Relaxed structures: ZrSSe on PtTeS

In the stack, the two sheets are strained by up to about 3% to share a cell.

The stack (Pt7S14Se7Te7Zr7), relaxed in r2SCAN+rVV10:
42
Lattice="9.9104 0 0 -4.9552 8.5827 0 0 0 22.9729" pbc="T T F"
Te 2.123 0.409 6.995
Te 8.494 1.636 6.995
Te 4.955 2.86 6.996
Te 1.415 4.086 6.991
Te -2.124 5.314 6.993
Te 4.248 6.538 6.994
Te 0.71 7.766 6.993
Pt -0.001 0.001 8.448
Pt 6.37 1.227 8.448
Pt 2.832 2.453 8.446
Pt -0.709 3.679 8.445
Pt 5.663 4.903 8.446
Pt 2.124 6.129 8.445
Pt -1.414 7.357 8.445
S -3.535 6.949 9.647
S 4.243 0.823 9.662
S 0.702 2.046 9.656
S 7.082 3.267 9.664
S 3.544 4.494 9.662
S 0.003 5.723 9.662
S 2.828 8.167 9.655
Se 8.098 0.584 12.975
Se 1.732 1.805 12.974
Se 5.264 3.031 12.963
Se -1.105 4.256 12.965
Se 2.43 5.486 12.967
Se 5.969 6.707 12.985
Se -0.398 7.931 12.967
Zr 0.31 0.171 14.582
Zr 3.851 1.395 14.584
Zr 7.388 2.623 14.586
Zr 1.017 3.848 14.582
Zr 4.556 5.074 14.585
Zr -1.813 6.3 14.583
Zr 1.726 7.526 14.584
S 5.971 0.989 15.97
S -0.398 2.215 15.97
S 3.142 3.44 15.969
S 6.681 4.664 15.969
S 0.311 5.892 15.97
S 3.848 7.116 15.972
S -2.52 8.344 15.97
